Relaxed structures: Sc2SnN

Films of Sc2SnN with (11-20) faces were cut to different thicknesses. Each has the bulk's composition, and bare surfaces. Indices refer to the conventional cell of the ordered crystal (P63/mmc). The in-plane lattice was held at the bulk's, and all atoms relaxed.

The (11-20) surface of Sc2SnN (P63/mmc), 4.9 Å film, relaxed in r2SCAN:
24
Lattice="14.412 0 0 0 5.7069 0 0 0 16.26" pbc="T T F"
Sc 1.11 1.15 6.504
Sc 6.096 1.15 6.504
Sc 8.316 4.556 6.504
Sc 13.302 4.556 6.504
Sn 10.809 0.609 6.555
Sn 3.603 5.098 6.555
N 0 2.853 6.711
N 7.206 2.853 6.711
N 0 0 8.13
N 7.206 0 8.13
Sc 8.462 1.85 8.13
Sc 13.156 1.85 8.13
Sn 3.603 1.99 8.13
Sn 10.809 3.717 8.13
Sc 1.256 3.857 8.13
Sc 5.95 3.857 8.13
N 0 2.853 9.549
N 7.206 2.853 9.549
Sn 10.809 0.609 9.706
Sn 3.603 5.098 9.706
Sc 1.11 1.15 9.756
Sc 6.096 1.15 9.756
Sc 8.316 4.556 9.756
Sc 13.302 4.556 9.756

The (11-20) surface of Sc2SnN (P63/mmc), 4.9 Å film, relaxed in PBEsol:
24
Lattice="14.3612 0 0 0 5.6466 0 0 0 16.26" pbc="T T F"
Sn 10.771 0.642 6.572
Sc 1.127 1.133 6.551
Sc 6.054 1.133 6.551
Sc 8.307 4.514 6.551
Sc 13.234 4.514 6.551
Sn 3.59 5.004 6.572
N 0 2.823 6.7
N 7.181 2.823 6.7
N 0 0 8.13
N 7.181 0 8.13
Sc 8.41 1.838 8.13
Sc 13.131 1.838 8.13
Sn 3.59 1.997 8.13
Sn 10.771 3.65 8.13
Sc 1.23 3.809 8.13
Sc 5.951 3.809 8.13
N 0 2.823 9.56
N 7.181 2.823 9.56
Sn 10.771 0.642 9.688
Sc 1.127 1.133 9.709
Sc 6.054 1.133 9.709
Sc 8.307 4.514 9.709
Sc 13.234 4.514 9.709
Sn 3.59 5.004 9.688

The (11-20) surface of Sc2SnN (P63/mmc), 6.5 Å film, relaxed in r2SCAN:
32
Lattice="14.412 0 0 0 5.7069 0 0 0 17.89" pbc="T T F"
Sn 10.809 0.658 6.524
Sc 1.115 1.157 6.506
Sc 6.091 1.157 6.506
Sc 8.321 4.55 6.506
Sc 13.297 4.55 6.506
Sn 3.603 5.048 6.524
N 0 2.853 6.8
N 7.206 2.853 6.8
Sn 3.603 2.088 7.757
Sn 10.809 3.619 7.757
N 0 0 7.999
N 7.206 0 7.999
Sc 8.463 1.857 8.159
Sc 13.155 1.857 8.159
Sc 1.257 3.85 8.159
Sc 5.949 3.85 8.159
Sc 1.257 0.997 9.731
Sc 5.949 0.997 9.731
Sc 8.463 4.71 9.731
Sc 13.155 4.71 9.731
N 0 2.853 9.891
N 7.206 2.853 9.891
Sn 10.809 0.765 10.133
Sn 3.603 4.942 10.133
N 0 0 11.09
N 7.206 0 11.09
Sc 8.321 1.696 11.384
Sc 13.297 1.696 11.384
Sn 3.603 2.195 11.366
Sn 10.809 3.512 11.366
Sc 1.115 4.011 11.384
Sc 6.091 4.011 11.384

The (11-20) surface of Sc2SnN (P63/mmc), 6.5 Å film, relaxed in PBEsol:
32
Lattice="14.3612 0 0 0 5.6466 0 0 0 17.89" pbc="T T F"
Sc 1.121 1.138 6.542
Sc 6.06 1.138 6.542
Sc 8.301 4.509 6.542
Sc 13.24 4.509 6.542
Sn 10.771 0.679 6.615
Sn 3.59 4.967 6.615
N 0 2.823 6.778
N 7.181 2.823 6.778
Sn 3.59 2.058 7.848
Sn 10.771 3.588 7.848
N 0 0 8.02
N 7.181 0 8.02
Sc 8.406 1.849 8.172
Sc 13.136 1.849 8.172
Sc 1.225 3.798 8.172
Sc 5.955 3.798 8.172
Sc 1.225 0.975 9.718
Sc 5.955 0.975 9.718
Sc 8.406 4.672 9.718
Sc 13.136 4.672 9.718
N 0 2.823 9.87
N 7.181 2.823 9.87
Sn 10.771 0.765 10.042
Sn 3.59 4.881 10.042
N 0 0 11.112
N 7.181 0 11.112
Sc 8.301 1.685 11.348
Sc 13.24 1.685 11.348
Sn 3.59 2.144 11.275
Sn 10.771 3.503 11.275
Sc 1.121 3.961 11.348
Sc 6.06 3.961 11.348
